Relaxed point defects in MoWTe4 (P-6m2)

Each is one defect in a periodic cell, named by the atoms that it adds and removes. Nearby atoms may have rearranged, and its site needn't be the most stable one. Unless it was free, the lattice is the bulk crystal's, which may come from another functional.

One interstitial W atom (Mo9Te36W10, charge +3, atomic moments summing to 2.8 μB), relaxed in r2SCAN+rVV10:
55
Lattice="10.6213 0 0 5.3106 9.1983 0 0 0 14.1953" pbc="T T T"
Te 1.754 1.014 1.7
Te 8.867 1.012 1.702
Te 5.311 7.169 1.705
Te 5.313 1.02 1.778
Te 3.539 4.089 1.781
Te 7.09 4.092 1.795
Te 10.625 4.095 1.763
Te 8.858 7.154 1.763
Te 12.393 7.154 1.761
W 5.308 9.194 3.537
Te 3.544 2.045 5.337
Te 7.076 2.045 5.329
Te 5.31 5.103 5.33
Te 8.844 5.104 5.304
Te 12.393 5.109 5.312
Te 10.622 8.176 5.317
Te 10.626 2.026 5.39
Te 7.068 8.188 5.394
Te 14.185 8.188 5.411
W 5.318 1.017 7.127
W 3.537 4.097 7.126
W 7.09 4.091 7.123
W 10.622 4.117 7.114
W 8.876 7.138 7.115
W 12.371 7.141 7.117
W 1.802 1.042 7.169
W 8.829 1.056 7.168
W 5.329 7.118 7.169
Te 3.562 2.055 8.943
Te 7.06 2.055 8.945
Te 10.624 2.069 8.939
Te 5.312 5.082 8.944
Te 8.858 5.109 8.921
Te 12.379 5.112 8.924
Te 7.106 8.163 8.938
Te 10.62 8.163 8.922
Te 14.147 8.165 8.926
Te 12.376 7.144 12.345
Te 1.791 1.035 12.356
Te 5.314 1.035 12.376
Te 8.831 1.036 12.352
Te 3.556 4.084 12.375
Te 7.075 4.086 12.374
Te 10.623 4.113 12.351
Te 5.313 7.129 12.351
Te 8.872 7.144 12.35
Mo 10.616 2.072 14.125
Mo 7.104 8.155 14.125
Mo 14.135 8.157 14.122
Mo 3.556 2.051 14.182
Mo 7.062 2.059 14.183
Mo 5.315 5.083 14.183
Mo 8.842 5.104 14.168
Mo 12.396 5.106 14.164
Mo 10.621 8.178 14.164

One interstitial W atom (Mo9Te36W10, charge +1, atomic moments summing to 0.9 μB), relaxed in r2SCAN+rVV10:
55
Lattice="10.6213 0 0 5.3106 9.1983 0 0 0 14.1953" pbc="T T T"
Te 1.773 1.024 1.777
Te 5.317 1.021 1.768
Te 8.859 1.025 1.779
Te 3.541 4.096 1.769
Te 7.092 4.096 1.768
Te 10.627 4.095 1.782
Te 5.316 7.161 1.779
Te 8.859 7.16 1.781
Te 12.397 7.16 1.784
Te 3.627 2.092 5.092
Te 6.978 2.092 5.123
Te 5.305 4.979 5.13
Te 10.611 2.104 5.295
Te 8.809 5.081 5.255
Te 12.406 5.087 5.29
Te 7.127 8.131 5.295
Te 14.125 8.147 5.305
Te 10.613 8.197 5.31
W 0.024 0.016 7.078
W 5.295 1.15 7.08
W 2.169 1.249 7.078
W 8.485 1.241 7.082
W 3.622 4.013 7.078
W 7.008 4.034 7.079
W 10.589 4.154 7.077
W 5.318 6.728 7.076
W 8.881 7.083 7.079
W 12.359 7.12 7.078
Te 10.613 8.196 8.85
Te 10.613 2.105 8.86
Te 8.811 5.079 8.902
Te 12.406 5.088 8.865
Te 7.126 8.132 8.861
Te 14.125 8.145 8.851
Te 6.976 2.093 9.04
Te 5.304 4.982 9.026
Te 3.626 2.094 9.064
Te 1.772 1.026 12.389
Te 5.316 1.022 12.396
Te 8.859 1.026 12.388
Te 3.541 4.097 12.398
Te 7.091 4.097 12.398
Te 10.628 4.095 12.384
Te 5.316 7.161 12.386
Te 8.859 7.159 12.381
Te 12.397 7.159 12.38
Mo 3.539 2.043 14.181
Mo 7.086 2.043 14.18
Mo 10.622 2.049 14.182
Mo 5.312 5.116 14.181
Mo 8.861 5.116 14.18
Mo 12.387 5.118 14.18
Mo 7.085 8.174 14.179
Mo 10.625 8.169 14.18
Mo 14.162 8.175 14.18

One interstitial Mo atom (Mo10Te36W9, charge +4), relaxed in r2SCAN+rVV10:
55
Lattice="10.6213 0 0 5.3106 9.1983 0 0 0 14.1953" pbc="T T T"
Te 1.734 1.017 1.707
Te 8.885 1.051 1.705
Te 5.344 7.161 1.709
Te 5.305 1.016 1.775
Te 3.53 4.085 1.775
Te 7.089 4.092 1.797
Te 10.628 4.104 1.763
Te 8.866 7.156 1.767
Te 12.39 7.157 1.761
Mo 15.912 9.179 3.492
Te 3.542 2.04 5.339
Te 7.071 2.045 5.328
Te 5.311 5.094 5.338
Te 8.845 5.105 5.299
Te 12.404 5.109 5.318
Te 10.627 8.186 5.319
Te 10.603 1.997 5.378
Te 7.026 8.178 5.386
Te 14.222 8.197 5.411
W 5.317 1.019 7.145
W 3.535 4.085 7.142
W 7.102 4.089 7.134
W 10.625 4.107 7.11
W 8.875 7.147 7.108
W 12.377 7.151 7.119
W 1.807 1.046 7.169
W 8.8 1.07 7.184
W 5.325 7.092 7.193
Te 10.62 2.068 8.935
Te 8.868 5.116 8.918
Te 12.371 5.115 8.922
Te 7.106 8.162 8.936
Te 10.617 8.156 8.925
Te 14.144 8.169 8.934
Te 3.55 2.046 8.956
Te 7.049 2.06 8.971
Te 5.311 5.065 8.966
Te 1.788 1.029 12.343
Te 10.625 4.126 12.334
Te 8.882 7.142 12.332
Te 12.397 7.158 12.344
Te 5.315 1.037 12.369
Te 8.836 1.036 12.362
Te 3.557 4.08 12.371
Te 7.075 4.085 12.376
Te 5.317 7.135 12.361
Mo 10.625 2.099 14.107
Mo 7.134 8.148 14.115
Mo 14.133 8.156 14.14
Mo 3.542 2.039 14.174
Mo 7.057 2.055 14.182
Mo 5.311 5.086 14.181
Mo 8.84 5.108 14.162
Mo 12.398 5.111 14.152
Mo 10.62 8.181 14.15

One interstitial Mo atom (Mo10Te36W9, charge +2), relaxed in r2SCAN+rVV10:
55
Lattice="10.6213 0 0 5.3106 9.1983 0 0 0 14.1953" pbc="T T T"
Te 1.773 1.025 1.778
Te 5.316 1.022 1.77
Te 8.858 1.025 1.781
Te 3.54 4.097 1.771
Te 7.091 4.097 1.769
Te 10.627 4.096 1.783
Te 5.315 7.163 1.78
Te 8.858 7.162 1.782
Te 12.394 7.161 1.786
Te 3.619 2.09 5.094
Te 6.984 2.105 5.122
Te 5.311 4.979 5.128
Te 8.823 5.088 5.226
Te 10.608 2.098 5.291
Te 12.4 5.082 5.29
Te 7.123 8.13 5.291
Te 14.119 8.145 5.299
Te 10.609 8.197 5.316
Mo 0.011 0.007 7.076
W 5.287 1.143 7.08
W 2.157 1.243 7.077
W 8.482 1.244 7.08
W 3.602 4.015 7.077
W 7.065 4.07 7.08
W 10.576 4.156 7.078
W 5.316 6.722 7.075
W 8.878 7.067 7.078
W 12.355 7.113 7.077
Te 10.609 8.196 8.843
Te 10.612 2.099 8.863
Te 8.824 5.086 8.931
Te 12.401 5.082 8.864
Te 7.123 8.134 8.863
Te 14.121 8.143 8.855
Te 6.982 2.104 9.038
Te 5.311 4.981 9.029
Te 3.617 2.091 9.062
Te 1.772 1.028 12.392
Te 5.317 1.024 12.399
Te 8.858 1.027 12.391
Te 3.54 4.099 12.402
Te 7.09 4.098 12.402
Te 10.627 4.096 12.389
Te 5.314 7.164 12.389
Te 8.857 7.161 12.386
Te 12.395 7.161 12.384
Mo 3.538 2.044 14.183
Mo 7.086 2.044 14.183
Mo 10.621 2.049 14.184
Mo 5.311 5.118 14.183
Mo 8.859 5.118 14.183
Mo 12.386 5.119 14.183
Mo 7.083 8.175 14.181
Mo 10.623 8.172 14.182
Mo 14.16 8.177 14.183

One interstitial Mo atom (Mo10Te36W9, charge +3, atomic moments summing to 2.7 μB), relaxed in r2SCAN+rVV10:
55
Lattice="10.6213 0 0 5.3106 9.1983 0 0 0 14.1953" pbc="T T T"
Te 1.767 1.018 1.697
Te 8.857 1.016 1.697
Te 5.312 7.157 1.699
Te 5.315 1.022 1.769
Te 3.542 4.088 1.773
Te 7.09 4.092 1.787
Te 10.627 4.098 1.758
Te 8.863 7.153 1.758
Te 12.392 7.153 1.755
Mo 5.307 9.193 3.537
Te 3.544 2.046 5.344
Te 7.073 2.046 5.335
Te 5.309 5.1 5.338
Te 8.844 5.105 5.309
Te 12.39 5.11 5.323
Te 10.62 8.175 5.326
Te 10.624 2.037 5.395
Te 7.076 8.184 5.401
Te 14.172 8.182 5.416
W 5.315 1.018 7.135
W 3.535 4.095 7.134
W 7.092 4.092 7.13
W 10.617 4.118 7.124
W 8.874 7.134 7.126
W 12.369 7.141 7.129
W 1.799 1.043 7.172
W 8.829 1.054 7.169
W 5.326 7.122 7.17
Te 3.559 2.054 8.948
Te 7.061 2.053 8.948
Te 10.621 2.066 8.944
Te 5.311 5.085 8.946
Te 8.855 5.109 8.936
Te 12.377 5.111 8.933
Te 7.101 8.165 8.943
Te 10.617 8.165 8.933
Te 14.146 8.167 8.933
Te 8.836 1.035 12.348
Te 10.625 4.109 12.347
Te 5.316 7.133 12.348
Te 8.872 7.146 12.346
Te 12.381 7.146 12.338
Te 1.789 1.032 12.352
Te 5.318 1.035 12.364
Te 3.558 4.086 12.363
Te 7.078 4.088 12.36
Mo 10.617 2.07 14.126
Mo 7.105 8.155 14.125
Mo 14.137 8.158 14.121
Mo 3.558 2.052 14.168
Mo 7.064 2.062 14.171
Mo 5.318 5.082 14.171
Mo 8.843 5.104 14.161
Mo 12.399 5.106 14.156
Mo 10.623 8.177 14.155

One interstitial Mo atom (Mo10Te36W9, charge +1, atomic moments summing to 0.9 μB), relaxed in r2SCAN+rVV10:
55
Lattice="10.6213 0 0 5.3106 9.1983 0 0 0 14.1953" pbc="T T T"
Te 1.773 1.025 1.778
Te 5.316 1.022 1.769
Te 8.858 1.026 1.78
Te 3.539 4.097 1.77
Te 7.091 4.096 1.769
Te 10.627 4.096 1.783
Te 5.315 7.162 1.78
Te 8.857 7.161 1.783
Te 12.395 7.161 1.785
Te 3.626 2.091 5.096
Te 6.978 2.092 5.123
Te 5.303 4.98 5.13
Te 10.613 2.101 5.302
Te 8.809 5.081 5.252
Te 12.403 5.087 5.289
Te 7.126 8.134 5.301
Te 14.123 8.149 5.31
Te 10.611 8.194 5.31
Mo 0.02 0.014 7.079
W 5.296 1.147 7.08
W 2.165 1.247 7.08
W 8.485 1.243 7.082
W 3.619 4.016 7.078
W 7.009 4.036 7.08
W 10.586 4.158 7.078
W 5.319 6.729 7.075
W 8.882 7.078 7.08
W 12.355 7.118 7.078
Te 14.124 8.146 8.847
Te 10.614 2.103 8.855
Te 8.81 5.079 8.906
Te 12.404 5.088 8.866
Te 7.124 8.135 8.857
Te 10.612 8.194 8.851
Te 6.976 2.094 9.04
Te 5.304 4.985 9.026
Te 3.627 2.095 9.062
Te 1.771 1.028 12.39
Te 5.315 1.023 12.397
Te 8.858 1.027 12.389
Te 3.54 4.099 12.4
Te 7.09 4.098 12.4
Te 10.627 4.096 12.385
Te 5.315 7.162 12.387
Te 8.858 7.161 12.383
Te 12.396 7.161 12.381
Mo 3.538 2.045 14.182
Mo 7.085 2.044 14.181
Mo 10.621 2.05 14.183
Mo 5.311 5.117 14.183
Mo 8.859 5.118 14.181
Mo 12.386 5.119 14.181
Mo 7.084 8.175 14.18
Mo 10.624 8.171 14.181
Mo 14.161 8.177 14.182

Te in place of one W atom (Mo9Te37W8, charge +2), relaxed in r2SCAN+rVV10:
54
Lattice="10.6213 0 0 5.3106 9.1983 0 0 0 14.1953" pbc="T T T"
Mo 3.529 2.049 -0.001
Mo 7.074 2.043 0.001
Mo 8.853 5.117 -0.001
Mo 12.387 5.115 0
Mo 10.616 8.171 0.001
Te 1.77 1.022 1.794
Te 5.303 1.029 1.783
Te 8.851 1.028 1.783
Te 3.533 4.095 1.792
Te 7.078 4.1 1.778
Te 10.626 4.094 1.788
Te 5.312 7.162 1.797
Te 8.849 7.158 1.801
Te 12.394 7.164 1.796
Te 7.045 2.062 5.106
Te 3.772 2.099 5.22
Te 10.359 2.111 5.194
Te 5.328 5.071 5.219
Te 8.821 5.039 5.259
Te 12.393 5.139 5.321
Te 7.124 8.033 5.306
Te 10.611 8.182 5.302
Te 14.247 8.215 5.362
W 5.552 1.074 7.1
W 8.594 1.156 7.102
Te 1.729 1.652 7.114
W 7.036 3.99 7.098
W 10.576 4.096 7.103
W 3.616 4.154 7.098
W 5.347 6.976 7.112
W 8.902 7.011 7.071
W 12.395 7.237 7.098
Te 14.241 8.211 8.847
Te 8.809 5.066 8.932
Te 12.394 5.142 8.877
Te 7.109 8.033 8.87
Te 10.596 8.182 8.878
Te 3.783 2.106 8.985
Te 10.345 2.126 9.021
Te 5.323 5.052 8.982
Te 7.045 2.062 9.092
Te 1.772 1.02 12.398
Te 5.304 1.025 12.412
Te 8.851 1.025 12.409
Te 3.533 4.095 12.402
Te 7.08 4.097 12.415
Te 10.627 4.095 12.403
Te 5.313 7.158 12.394
Te 8.852 7.157 12.399
Te 12.393 7.162 12.399
Mo 10.621 2.046 14.192
Mo 5.297 5.117 14.193
Mo 7.078 8.169 14.194
Mo 14.16 8.174 14.192

Te in place of one W atom (Mo9Te37W8, charge +4), relaxed in r2SCAN+rVV10:
54
Lattice="10.6213 0 0 5.3106 9.1983 0 0 0 14.1953" pbc="T T T"
Mo 7.081 2.049 0.003
Mo 3.512 2.055 0.003
Mo 10.632 2.07 0.005
Mo 5.302 5.141 0.008
Mo 8.843 5.134 0.009
Mo 12.391 5.13 0.008
Mo 7.096 8.182 0.007
Mo 10.616 8.185 0.012
Mo 14.156 8.179 0.007
Te 1.771 1.031 1.806
Te 5.308 1.038 1.784
Te 8.861 1.038 1.785
Te 3.535 4.105 1.795
Te 7.079 4.105 1.779
Te 10.63 4.109 1.797
Te 5.329 7.179 1.801
Te 8.85 7.172 1.81
Te 12.397 7.174 1.804
Te 7.04 2.05 5.096
Te 3.79 2.046 5.213
Te 10.331 2.109 5.188
Te 5.314 5.025 5.193
Te 8.804 5.028 5.214
Te 12.389 5.118 5.319
Te 10.63 8.152 5.29
Te 14.228 8.194 5.339
Te 7.124 8.014 5.376
W 5.557 1.047 7.092
W 8.582 1.129 7.094
Te 1.722 1.809 7.121
W 7.039 4.003 7.088
W 3.625 4.12 7.1
W 10.538 4.114 7.101
W 5.309 6.943 7.08
W 8.955 6.959 7.078
W 12.399 7.215 7.094
Te 7.126 8.04 8.747
Te 14.233 8.192 8.841
Te 12.391 5.122 8.88
Te 10.62 8.149 8.89
Te 3.811 2.059 9
Te 10.313 2.115 9.023
Te 5.323 5.042 8.983
Te 8.795 5.048 8.958
Te 7.04 2.054 9.09
Te 1.767 1.036 12.402
Te 5.305 1.036 12.421
Te 8.86 1.039 12.419
Te 3.534 4.115 12.409
Te 7.077 4.112 12.422
Te 10.625 4.119 12.411
Te 5.323 7.182 12.405
Te 8.85 7.174 12.394
Te 12.391 7.176 12.407

Te in place of one W atom (Mo9Te37W8, charge -2), relaxed in r2SCAN+rVV10:
54
Lattice="10.6213 0 0 5.3106 9.1983 0 0 0 14.1953" pbc="T T T"
Mo 3.545 2.05 0
Mo 10.61 2.057 -0.001
Mo 5.312 5.114 0.004
Mo 8.85 5.134 -0.001
Mo 12.41 5.118 0.001
Mo 10.622 8.175 0.002
Mo 14.168 8.161 0.002
Te 1.772 1.031 1.791
Te 5.308 1.028 1.801
Te 8.842 1.013 1.78
Te 3.549 4.087 1.807
Te 7.093 4.093 1.792
Te 10.629 4.12 1.783
Te 5.324 7.161 1.804
Te 8.852 7.168 1.809
Te 12.402 7.156 1.807
Te 10.306 2.249 4.862
Te 5.348 5.09 5.111
Te 7.055 2.069 5.261
Te 7.116 8.104 5.309
Te 10.706 8.127 5.269
Te 3.668 2.081 5.358
Te 12.409 5.002 5.385
Te 8.811 5.143 5.378
Te 14.29 8.234 5.439
W 5.462 0.93 7.101
W 8.892 1.287 7.099
Te 1.14 1.377 7.102
W 10.516 3.901 7.097
W 6.941 4.092 7.097
W 3.789 4.218 7.093
W 5.425 6.888 7.098
W 12.416 7.124 7.098
W 8.936 7.219 7.098
Te 3.668 2.08 8.836
Te 12.411 5.001 8.805
Te 8.811 5.141 8.817
Te 14.289 8.233 8.758
Te 7.058 2.069 8.934
Te 7.113 8.097 8.887
Te 10.706 8.124 8.931
Te 5.347 5.084 9.08
Te 10.305 2.252 9.338
Te 1.773 1.032 12.403
Te 5.307 1.026 12.391
Te 8.842 1.012 12.414
Te 3.551 4.09 12.392
Te 7.089 4.098 12.403
Te 10.63 4.12 12.413
Te 5.318 7.158 12.394
Te 8.856 7.169 12.387
Te 12.403 7.156 12.391
Mo 7.071 2.043 14.193
Mo 7.088 8.174 14.193

Te in place of one W atom (Mo9Te37W8, charge +3, atomic moments summing to 0.7 μB), relaxed in r2SCAN+rVV10:
54
Lattice="10.6213 0 0 5.3106 9.1983 0 0 0 14.1953" pbc="T T T"
Mo 3.524 2.06 0.003
Mo 7.076 2.052 0.005
Mo 10.626 2.06 0.004
Mo 5.3 5.133 0.005
Mo 8.85 5.132 0.006
Mo 12.388 5.129 0.007
Mo 7.083 8.185 0.006
Mo 10.618 8.182 0.009
Mo 14.16 8.183 0.006
Te 1.771 1.036 1.804
Te 5.305 1.04 1.786
Te 8.855 1.04 1.787
Te 3.533 4.106 1.796
Te 7.079 4.11 1.78
Te 10.628 4.107 1.794
Te 5.32 7.176 1.802
Te 8.848 7.173 1.805
Te 12.396 7.175 1.803
Te 7.043 2.05 5.099
Te 3.78 2.052 5.215
Te 10.347 2.1 5.185
Te 5.316 5.036 5.199
Te 8.809 5.031 5.23
Te 12.391 5.121 5.32
Te 7.119 8.016 5.349
Te 10.621 8.158 5.293
Te 14.231 8.194 5.339
W 5.554 1.047 7.092
W 8.589 1.13 7.091
Te 1.725 1.774 7.127
W 7.037 3.996 7.089
W 3.623 4.124 7.099
W 10.548 4.102 7.1
W 5.321 6.953 7.084
W 8.937 6.973 7.08
W 12.396 7.221 7.093
Te 7.122 8.042 8.779
Te 14.235 8.196 8.841
Te 8.801 5.046 8.947
Te 12.392 5.126 8.878
Te 10.615 8.157 8.887
Te 3.805 2.072 9.003
Te 10.321 2.113 9.028
Te 5.325 5.047 8.979
Te 7.043 2.051 9.085
Te 1.771 1.034 12.402
Te 5.305 1.034 12.419
Te 8.856 1.036 12.417
Te 3.535 4.11 12.407
Te 7.08 4.109 12.42
Te 10.627 4.11 12.41
Te 5.32 7.174 12.403
Te 8.85 7.171 12.401
Te 12.395 7.174 12.406

Te in place of one W atom (Mo9Te37W8, charge +1, atomic moments summing to 2.3 μB), relaxed in r2SCAN+rVV10:
54
Lattice="10.6213 0 0 5.3106 9.1983 0 0 0 14.1953" pbc="T T T"
Mo 3.529 2.05 0
Mo 7.073 2.049 -0.001
Mo 10.62 2.053 0.001
Mo 5.304 5.122 0.001
Mo 8.847 5.122 0
Mo 12.388 5.124 0.001
Mo 7.077 8.185 0.001
Mo 10.62 8.171 0.002
Mo 14.16 8.172 0.001
Te 1.769 1.033 1.799
Te 5.306 1.026 1.784
Te 8.849 1.027 1.783
Te 3.537 4.098 1.792
Te 7.081 4.099 1.785
Te 10.623 4.103 1.791
Te 5.317 7.166 1.8
Te 8.846 7.167 1.798
Te 12.395 7.163 1.802
Te 7.047 2.069 5.15
Te 3.797 2.075 5.189
Te 10.336 2.104 5.151
Te 5.33 5.063 5.212
Te 8.813 5.076 5.272
Te 12.393 5.102 5.309
Te 10.642 8.148 5.304
Te 7.109 8.079 5.381
Te 14.206 8.185 5.352
W 5.517 1.021 7.097
W 8.64 1.121 7.097
Te 1.713 1.779 7.1
W 7.035 4.024 7.097
W 3.631 4.14 7.096
W 10.557 4.083 7.098
W 5.331 6.982 7.096
W 8.912 7.04 7.096
W 12.402 7.158 7.099
Te 7.11 8.076 8.813
Te 14.209 8.187 8.843
Te 8.813 5.076 8.922
Te 12.393 5.098 8.887
Te 10.642 8.147 8.893
Te 3.799 2.076 9.005
Te 7.049 2.068 9.044
Te 10.333 2.103 9.046
Te 5.331 5.063 8.981
Te 1.768 1.032 12.398
Te 5.306 1.024 12.411
Te 8.851 1.027 12.412
Te 3.536 4.101 12.405
Te 7.079 4.102 12.41
Te 10.623 4.104 12.405
Te 5.316 7.166 12.398
Te 8.848 7.167 12.399
Te 12.394 7.164 12.397

Te in place of one W atom (Mo9Te37W8, charge -1, atomic moments summing to 0.8 μB), relaxed in r2SCAN+rVV10:
54
Lattice="10.6213 0 0 5.3106 9.1983 0 0 0 14.1953" pbc="T T T"
Mo 3.544 2.051 0
Mo 10.617 2.055 0
Mo 5.312 5.114 0.003
Mo 12.408 5.122 0
Mo 10.624 8.178 0.002
Mo 14.167 8.165 0.001
Te 1.775 1.03 1.793
Te 5.311 1.03 1.799
Te 8.846 1.018 1.779
Te 3.548 4.09 1.803
Te 7.094 4.096 1.791
Te 10.632 4.117 1.781
Te 5.323 7.161 1.801
Te 8.855 7.167 1.805
Te 12.401 7.161 1.806
Te 10.313 2.244 4.896
Te 5.345 5.074 5.137
Te 7.074 2.072 5.243
Te 3.672 2.08 5.339
Te 7.109 8.071 5.295
Te 10.675 8.157 5.286
Te 12.416 5.043 5.363
Te 8.825 5.12 5.372
Te 14.277 8.217 5.41
W 5.479 0.988 7.099
W 8.879 1.242 7.1
Te 1.171 1.352 7.099
W 10.566 3.928 7.098
W 6.962 4.074 7.098
W 3.741 4.212 7.092
W 5.39 6.907 7.1
W 8.902 7.187 7.098
W 12.405 7.153 7.098
Te 3.672 2.076 8.849
Te 12.418 5.041 8.827
Te 8.825 5.118 8.824
Te 14.276 8.216 8.79
Te 7.105 8.066 8.905
Te 10.676 8.156 8.913
Te 7.075 2.072 8.952
Te 5.341 5.067 9.055
Te 10.315 2.246 9.304
Te 1.776 1.031 12.401
Te 5.309 1.029 12.395
Te 8.847 1.017 12.415
Te 3.549 4.092 12.396
Te 7.089 4.1 12.403
Te 10.632 4.115 12.414
Te 5.318 7.159 12.397
Te 8.858 7.168 12.391
Te 12.4 7.162 12.392
Mo 7.073 2.047 14.193
Mo 8.852 5.131 14.194
Mo 7.087 8.175 14.193

Te in place of one Mo atom (Mo8Te37W9, charge +2, atomic moments summing to 1.6 μB), relaxed in r2SCAN+rVV10:
54
Lattice="10.6213 0 0 5.3106 9.1983 0 0 0 14.1953" pbc="T T T"
Te 10.669 1.297 0.019
Mo 3.717 1.974 0.002
Mo 6.898 2.024 0.002
Mo 5.277 5.103 0.001
Mo 14.104 8.149 0.006
Mo 7.132 8.18 0.003
Mo 10.671 8.227 0.001
Te 10.598 4.188 1.685
Te 3.484 4.085 1.765
Te 7.064 4.113 1.78
Te 5.313 7.157 1.798
Te 8.886 7.191 1.829
Te 5.332 1.004 1.925
Te 8.596 0.992 1.931
Te 12.394 7.21 1.881
Te 2.056 0.952 1.956
Te 3.54 2.033 5.317
Te 7.085 2.034 5.315
Te 10.623 2.034 5.302
Te 5.307 5.095 5.299
Te 8.855 5.093 5.297
Te 12.381 5.094 5.299
Te 7.08 8.158 5.311
Te 10.622 8.16 5.315
Te 14.167 8.161 5.308
W 1.769 1.01 7.099
W 5.318 1.014 7.098
W 8.865 1.011 7.099
W 3.54 4.09 7.097
W 7.086 4.088 7.096
W 10.62 4.083 7.099
W 5.315 7.137 7.097
W 8.857 7.133 7.098
W 12.399 7.136 7.096
Te 3.539 2.035 8.881
Te 7.085 2.034 8.881
Te 10.622 2.034 8.894
Te 5.308 5.095 8.894
Te 8.852 5.095 8.899
Te 12.383 5.096 8.895
Te 7.08 8.157 8.886
Te 10.624 8.159 8.882
Te 14.167 8.158 8.888
Te 2.046 0.968 12.255
Te 5.331 1.006 12.276
Te 8.603 0.998 12.285
Te 12.397 7.22 12.313
Te 3.487 4.085 12.428
Te 7.058 4.11 12.409
Te 5.312 7.16 12.403
Te 8.88 7.208 12.366
Te 10.596 4.222 12.46
Mo 8.794 5.236 14.184
Mo 12.389 5.293 14.191

Te in place of one Mo atom (Mo8Te37W9, charge +4), relaxed in r2SCAN+rVV10:
54
Lattice="10.6213 0 0 5.3106 9.1983 0 0 0 14.1953" pbc="T T T"
Mo 3.788 1.962 0.003
Mo 6.868 2.047 0.007
Mo 5.299 5.051 0.003
Mo 8.739 5.278 0.02
Mo 12.389 5.306 0.019
Mo 10.664 8.245 0.011
Te 10.577 4.261 1.745
Te 3.472 4.076 1.769
Te 7.059 4.121 1.819
Te 5.311 7.144 1.779
Te 2.062 0.961 1.914
Te 8.61 1.028 1.895
Te 8.883 7.226 1.873
Te 12.399 7.238 1.894
Te 5.353 1.023 1.967
Te 3.531 2.028 5.314
Te 7.085 2.026 5.318
Te 10.623 2.037 5.294
Te 5.306 5.09 5.294
Te 8.849 5.091 5.283
Te 12.375 5.083 5.3
Te 7.074 8.151 5.306
Te 10.623 8.16 5.317
Te 14.166 8.158 5.304
W 1.76 0.995 7.094
W 5.308 1.016 7.096
W 8.888 1.01 7.095
W 3.552 4.086 7.093
W 7.086 4.082 7.087
W 10.599 4.086 7.093
W 5.31 7.132 7.092
W 8.866 7.123 7.089
W 12.399 7.121 7.09
Te 3.532 2.026 8.875
Te 7.088 2.028 8.869
Te 10.627 2.032 8.892
Te 5.311 5.088 8.89
Te 8.849 5.089 8.903
Te 12.38 5.081 8.887
Te 7.081 8.142 8.88
Te 14.168 8.147 8.885
Te 10.625 8.153 8.873
Te 5.357 1.014 12.238
Te 2.084 0.951 12.258
Te 8.581 1.006 12.271
Te 8.893 7.207 12.349
Te 12.391 7.217 12.323
Te 3.465 4.078 12.441
Te 7.072 4.122 12.391
Te 5.309 7.141 12.409
Te 10.573 4.229 12.533
Te 10.67 1.271 14.162
Mo 7.15 8.16 14.19
Mo 14.092 8.161 14.192

Te in place of one Mo atom (Mo8Te37W9, charge -2), relaxed in r2SCAN+rVV10:
54
Lattice="10.6213 0 0 5.3106 9.1983 0 0 0 14.1953" pbc="T T T"
Te 10.639 1.476 0.001
Mo 3.703 1.984 0.001
Mo 5.287 5.115 -0.001
Mo 8.836 5.166 -0.001
Mo 14.092 8.147 0.004
Mo 7.136 8.2 0
Mo 10.644 8.207 0
Te 3.505 4.079 1.761
Te 7.074 4.098 1.771
Te 10.609 4.169 1.805
Te 8.869 7.15 1.791
Te 5.314 7.17 1.78
Te 12.377 7.16 1.842
Te 2.021 0.961 1.941
Te 5.341 0.997 1.89
Te 8.625 0.957 1.952
Te 3.544 2.047 5.311
Te 7.08 2.048 5.312
Te 10.622 2.045 5.302
Te 5.307 5.11 5.287
Te 8.852 5.106 5.292
Te 12.386 5.104 5.293
Te 7.08 8.167 5.306
Te 10.62 8.172 5.305
Te 14.162 8.171 5.304
W 1.775 1.022 7.097
W 5.314 1.022 7.102
W 8.859 1.022 7.098
W 3.544 4.101 7.098
W 7.079 4.105 7.096
W 10.621 4.096 7.101
W 5.312 7.144 7.098
W 8.854 7.143 7.099
W 12.395 7.147 7.096
Te 3.54 2.046 8.888
Te 7.083 2.049 8.887
Te 10.623 2.043 8.896
Te 5.308 5.109 8.908
Te 8.847 5.104 8.906
Te 12.389 5.106 8.902
Te 7.08 8.168 8.89
Te 10.621 8.166 8.893
Te 14.162 8.169 8.89
Te 8.624 0.954 12.245
Te 2.02 0.963 12.252
Te 5.335 0.999 12.304
Te 3.505 4.078 12.434
Te 7.074 4.1 12.42
Te 10.61 4.176 12.385
Te 5.313 7.173 12.42
Te 8.869 7.151 12.404
Te 12.379 7.166 12.355
Mo 6.936 2.033 14.192
Mo 12.379 5.219 14.194

Te in place of one Mo atom (Mo8Te37W9, charge +3, atomic moments summing to 0.7 μB), relaxed in r2SCAN+rVV10:
54
Lattice="10.6213 0 0 5.3106 9.1983 0 0 0 14.1953" pbc="T T T"
Mo 3.78 1.963 0.008
Mo 6.87 2.045 0.006
Mo 5.298 5.051 0.006
Mo 8.76 5.263 0.02
Mo 12.379 5.298 0.015
Mo 10.667 8.249 0.009
Te 3.47 4.079 1.771
Te 7.068 4.117 1.815
Te 10.582 4.258 1.774
Te 5.31 7.147 1.777
Te 2.042 0.972 1.916
Te 8.622 1.026 1.892
Te 8.882 7.223 1.857
Te 12.396 7.229 1.889
Te 5.352 1.02 1.963
Te 3.537 2.025 5.311
Te 7.088 2.026 5.317
Te 10.621 2.03 5.296
Te 5.306 5.089 5.295
Te 8.853 5.088 5.291
Te 12.382 5.086 5.299
Te 7.076 8.156 5.307
Te 10.622 8.156 5.315
Te 14.167 8.157 5.301
W 1.767 1.007 7.096
W 5.314 1.013 7.095
W 8.871 1.002 7.096
W 3.544 4.08 7.095
W 7.084 4.087 7.091
W 10.616 4.08 7.094
W 5.312 7.133 7.092
W 8.856 7.126 7.091
W 12.401 7.133 7.092
Te 3.536 2.028 8.879
Te 7.087 2.032 8.873
Te 10.621 2.033 8.891
Te 5.305 5.091 8.892
Te 8.852 5.092 8.896
Te 12.382 5.091 8.89
Te 7.078 8.152 8.881
Te 10.621 8.155 8.876
Te 14.167 8.151 8.888
Te 2.083 0.949 12.249
Te 5.351 1.016 12.244
Te 8.582 0.992 12.264
Te 12.387 7.213 12.324
Te 3.464 4.074 12.442
Te 7.076 4.116 12.398
Te 5.31 7.136 12.411
Te 8.891 7.203 12.359
Te 10.579 4.217 12.512
Te 10.67 1.298 14.147
Mo 7.143 8.169 14.191
Mo 14.093 8.156 14.191
